Relaxed structures: Fm-3m KBr(110) on F-43m ZnSe(110)

3 cells of KBr(110) on 4 of ZnSe(110), with [1-1-2] along [1-10]; the film is strained by −0.4% and −0.4% in the plane and +0.4% along its normal. The learned potential PET-MAD placed the film on the substrate, for up to three pairs of terminations. DFT then relaxed up to 6 Å on each side of the interface, with the rest of the substrate held and the rest of the film rigid, and the same atoms of each slab alone.

The interface (24 Br, 24 K, 40 Se and 40 Zn atoms), relaxed in r2SCAN+rVV10:
128
Lattice="7.9828 0 0 0 11.2894 0 0 0 50.4" pbc="T T F"
Se 3.988 4.357 6.59
Se 7.98 4.357 6.59
Se 3.988 10.001 6.59
Se 7.98 10.001 6.59
Zn 1.991 3.236 7.222
Zn 5.983 3.236 7.222
Zn 1.991 8.88 7.222
Zn 5.983 8.88 7.222
Zn 0.001 5.633 8.658
Zn 3.992 5.633 8.658
Zn 0.001 11.277 8.658
Zn 3.992 11.277 8.658
Se 1.995 1.408 8.76
Se 5.987 1.408 8.76
Se 1.995 7.052 8.76
Se 5.987 7.052 8.76
Se 0.001 4.252 10.714
Se 3.992 4.252 10.714
Se 0.001 9.897 10.714
Se 3.992 9.897 10.714
Zn 1.997 2.833 10.758
Zn 5.989 2.833 10.758
Zn 1.997 8.478 10.758
Zn 5.989 8.478 10.758
Zn 0 0 12.728
Zn 3.991 0 12.728
Se 1.996 1.411 12.728
Se 5.987 1.411 12.728
Zn 0 5.645 12.728
Zn 3.991 5.645 12.728
Se 1.996 7.056 12.728
Se 5.987 7.056 12.728
Zn 1.996 2.822 14.723
Zn 5.987 2.822 14.723
Se 0 4.234 14.723
Se 3.991 4.234 14.723
Zn 1.996 8.467 14.723
Zn 5.987 8.467 14.723
Se 0 9.878 14.723
Se 3.991 9.878 14.723
Zn 0 0 16.719
Zn 3.991 0 16.719
Se 1.996 1.411 16.719
Se 5.987 1.411 16.719
Zn 0 5.645 16.719
Zn 3.991 5.645 16.719
Se 1.996 7.056 16.719
Se 5.987 7.056 16.719
Zn 1.996 2.822 18.715
Zn 5.987 2.822 18.715
Se 0 4.234 18.715
Se 3.991 4.234 18.715
Zn 1.996 8.467 18.715
Zn 5.987 8.467 18.715
Se 0 9.878 18.715
Se 3.991 9.878 18.715
Zn 0.015 0.02 20.665
Zn 3.967 0.029 20.683
Se 5.992 1.418 20.716
Se 1.983 1.462 20.741
Zn 0.009 5.634 20.742
Zn 3.994 5.646 20.685
Se 2.004 7.057 20.726
Se 5.99 7.056 20.702
Se 0.028 9.817 22.613
Zn 6.072 2.815 22.748
Se 4.021 4.179 22.659
Zn 5.957 8.495 22.69
Se 3.95 9.889 22.67
Zn 1.949 2.865 22.796
Se 7.975 4.321 22.815
Zn 2.001 8.374 22.82
Zn 0.05 0.364 24.091
Zn 3.995 6.037 24.132
Zn 4.031 0.4 24.249
Se 2.001 1.502 24.821
Se 6.069 1.49 24.793
Zn 7.872 5.868 24.783
Se 5.909 7.293 24.759
Se 2.003 7.084 24.867
Br 7.388 5.052 27.112
K 4.138 7.676 27.535
K 2.004 3.41 27.598
Br 1.609 9.522 27.701
K 7.049 11.281 27.729
Br 4.457 1.653 27.955
Br 3.134 5.557 29.785
K 0.423 7.367 29.753
K 5.806 3.678 29.894
Br 5.748 9.212 29.867
Br 0.45 1.819 29.954
K 3.056 11.132 30.016
Br 4.436 1.753 32.227
K 1.776 3.635 32.227
Br 7.098 5.517 32.227
K 4.436 7.398 32.227
Br 1.776 9.28 32.227
K 7.098 11.161 32.227
Br 0.445 1.753 34.551
K 5.767 3.635 34.551
Br 3.106 5.517 34.551
K 0.445 7.398 34.551
Br 5.767 9.28 34.551
K 3.106 11.161 34.551
Br 4.436 1.753 36.875
K 1.776 3.635 36.875
Br 7.098 5.517 36.875
K 4.436 7.398 36.875
Br 1.776 9.28 36.875
K 7.098 11.161 36.875
Br 0.445 1.753 39.2
K 5.767 3.635 39.2
Br 3.106 5.517 39.2
K 0.445 7.398 39.2
Br 5.767 9.28 39.2
K 3.106 11.161 39.2
Br 4.443 1.75 41.531
Br 7.104 5.513 41.531
Br 1.782 9.277 41.531
K 1.784 3.635 41.569
K 4.445 7.398 41.569
K 7.106 11.161 41.569
Br 0.459 1.753 43.815
K 5.774 3.628 43.752
Br 3.12 5.516 43.815
K 0.452 7.391 43.752
Br 5.781 9.279 43.815
K 3.113 11.154 43.752

The strained slab of Fm-3m KBr(110) alone (24 Br and 24 K atoms), relaxed in r2SCAN+rVV10:
48
Lattice="7.9828 0 0 0 11.2894 0 0 0 30.24" pbc="T T F"
Br 4.446 1.748 7.019
Br 7.102 5.519 7.01
Br 1.781 9.279 7.024
K 1.786 3.63 7.088
K 4.442 7.405 7.088
K 7.103 11.162 7.089
Br 0.449 1.758 9.316
K 5.771 3.642 9.263
Br 3.103 5.518 9.316
K 0.447 7.399 9.265
Br 5.771 9.286 9.322
K 3.112 11.162 9.276
Br 4.435 1.758 11.642
K 1.774 3.639 11.642
Br 7.096 5.521 11.642
K 4.435 7.402 11.642
Br 1.774 9.284 11.642
K 7.096 11.166 11.642
Br 0.444 1.758 13.966
K 5.766 3.639 13.966
Br 3.105 5.521 13.966
K 0.444 7.402 13.966
Br 5.766 9.284 13.966
K 3.105 11.166 13.966
Br 4.435 1.758 16.291
K 1.774 3.639 16.291
Br 7.096 5.521 16.291
K 4.435 7.402 16.291
Br 1.774 9.284 16.291
K 7.096 11.166 16.291
Br 0.444 1.758 18.615
K 5.766 3.639 18.615
Br 3.105 5.521 18.615
K 0.444 7.402 18.615
Br 5.766 9.284 18.615
K 3.105 11.166 18.615
Br 4.442 1.755 20.946
Br 7.103 5.518 20.946
Br 1.781 9.281 20.946
K 1.783 3.639 20.984
K 4.444 7.403 20.984
K 7.105 11.166 20.984
Br 0.457 1.757 23.23
K 5.773 3.632 23.168
Br 3.118 5.52 23.23
K 0.451 7.395 23.168
Br 5.779 9.284 23.23
K 3.112 11.158 23.168
